Relaxed surfaces of OGaIn34Bi33 (P1)

Miller indices refer to the conventional cell with roughly a = 20.1 Å, b = 20.1 Å, c = 5.3 Å, alpha = 90.0°, beta = 89.9°, gamma = 89.7°. A slab's termination, or an adsorbate's site, needn't be the most stable one. Unless it was free, the lattice is the bulk crystal's, which may come from another functional.

A (001) slab (66 Bi, 2 Ga, 68 In and 2 O atoms), relaxed in r2SCAN with the first 35 atoms held:
138
Lattice="20.1664 0 0 -0.1254 20.1045 0 0 0 23.7001" pbc="T T F"
Bi 12.418 0.621 11.04
Bi 17.087 1.846 11.023
Bi 1.758 2.843 11.03
Bi 15.931 6.532 11.04
Bi 14.76 11.235 11.046
Bi 18.388 17.213 11.028
Bi 6.484 4.143 11.073
Bi 11.201 5.339 11.05
Bi 0.565 7.683 11.056
Bi 5.287 8.868 11.055
Bi 10.027 10.051 11.061
Bi 19.506 12.423 11.07
Bi 4.109 13.567 11.072
Bi 8.863 14.742 11.067
Bi 13.577 15.957 11.052
Bi 3.003 18.237 11.138
Bi 7.617 19.491 11.067
Bi 4.741 1.145 12.643
Bi 9.437 2.353 12.608
Bi 14.17 3.568 12.562
Bi 18.906 4.9 12.591
Bi 3.519 5.884 12.621
Bi 8.254 7.088 12.604
Bi 12.99 8.28 12.591
Bi 17.74 9.51 12.608
Bi 2.326 10.657 12.612
Bi 7.075 11.789 12.602
Bi 11.815 12.982 12.589
Bi 16.566 14.214 12.621
Bi 1.138 15.383 12.643
Bi 5.913 16.491 12.618
Bi 10.557 17.711 12.608
Bi 15.15 18.885 12.59
Ga 19.563 0.367 13.228
O 0.812 19.549 13.581
Bi 4.739 1.145 7.339
Bi 9.419 2.365 7.312
Bi 14.134 3.595 7.276
Bi 18.886 4.957 7.312
Bi 3.52 5.898 7.335
Bi 8.245 7.095 7.311
Bi 12.977 8.301 7.298
Bi 17.724 9.54 7.311
Bi 2.31 10.667 7.322
Bi 7.062 11.797 7.306
Bi 11.785 13.005 7.302
Bi 16.544 14.221 7.328
Bi 1.139 15.381 7.341
Bi 5.889 16.497 7.307
Bi 10.519 17.718 7.309
Bi 15.089 18.882 7.31
Ga 19.542 0.376 8.129
O 0.795 19.554 8.353
In 14.69 1.246 9.091
In 11.765 2.988 9.134
In 16.469 4.23 9.089
In 8.82 4.735 9.147
In 13.541 5.956 9.142
In 10.606 7.697 9.132
In 2.933 8.311 9.138
In 15.35 8.894 9.115
In 7.65 9.451 9.147
In -0.06 10.088 9.15
In 12.38 10.648 9.143
In 4.692 11.239 9.14
In 9.423 12.389 9.129
In 14.147 13.573 9.132
In 11.189 15.36 9.13
In 5.295 18.844 9.137
In 9.928 20.1 9.125
In 7.088 1.763 9.183
In 4.13 3.544 9.158
In 1.189 5.374 9.171
In 5.897 6.506 9.165
In 18.317 7.233 9.182
In 17.137 11.855 9.168
In 1.725 13.019 9.179
In 6.49 14.142 9.165
In 18.906 14.783 9.161
In 3.563 15.926 9.153
In 15.902 16.514 9.161
In 8.218 17.106 9.177
In 12.819 18.304 9.182
In 2.587 0.494 9.316
In 19.411 2.837 9.314
In 0.678 17.59 9.311
In 17.191 19.432 9.322
In 14.741 1.221 14.467
In 7.114 1.758 14.55
In 11.8 2.972 14.496
In 4.177 3.551 14.506
In 16.507 4.205 14.471
In 8.869 4.736 14.517
In 1.174 5.339 14.503
In 13.581 5.934 14.496
In 5.896 6.491 14.523
In 10.622 7.685 14.506
In 2.94 8.287 14.502
In 15.359 8.885 14.491
In 7.674 9.446 14.528
In -0.037 10.043 14.509
In 12.397 10.629 14.517
In 4.707 11.207 14.515
In 17.149 11.826 14.538
In 9.455 12.378 14.506
In 1.736 12.997 14.541
In 14.18 13.577 14.491
In 6.512 14.138 14.544
In 18.927 14.732 14.511
In 11.216 15.339 14.497
In 3.571 15.881 14.511
In 15.922 16.531 14.498
In 5.34 18.861 14.499
In 9.965 20.098 14.497
In 19.475 2.703 14.593
In 18.321 7.175 14.55
In 8.262 17.097 14.561
In 0.683 17.637 14.641
In 12.873 18.322 14.557
In 17.345 19.435 14.6
In 2.553 0.463 14.651
Bi 12.445 0.614 16.339
Bi 17.134 1.816 16.304
Bi 1.778 2.857 16.29
Bi 11.246 5.326 16.338
Bi 15.953 6.524 16.336
Bi 0.562 7.656 16.341
Bi 5.302 8.85 16.346
Bi 14.763 11.234 16.34
Bi 13.587 15.968 16.334
Bi 18.385 17.178 16.29
Bi 6.521 4.137 16.359
Bi 10.04 10.033 16.352
Bi 19.528 12.383 16.361
Bi 4.127 13.548 16.364
Bi 8.889 14.726 16.364
Bi 3.038 18.215 16.434
Bi 7.648 19.491 16.363
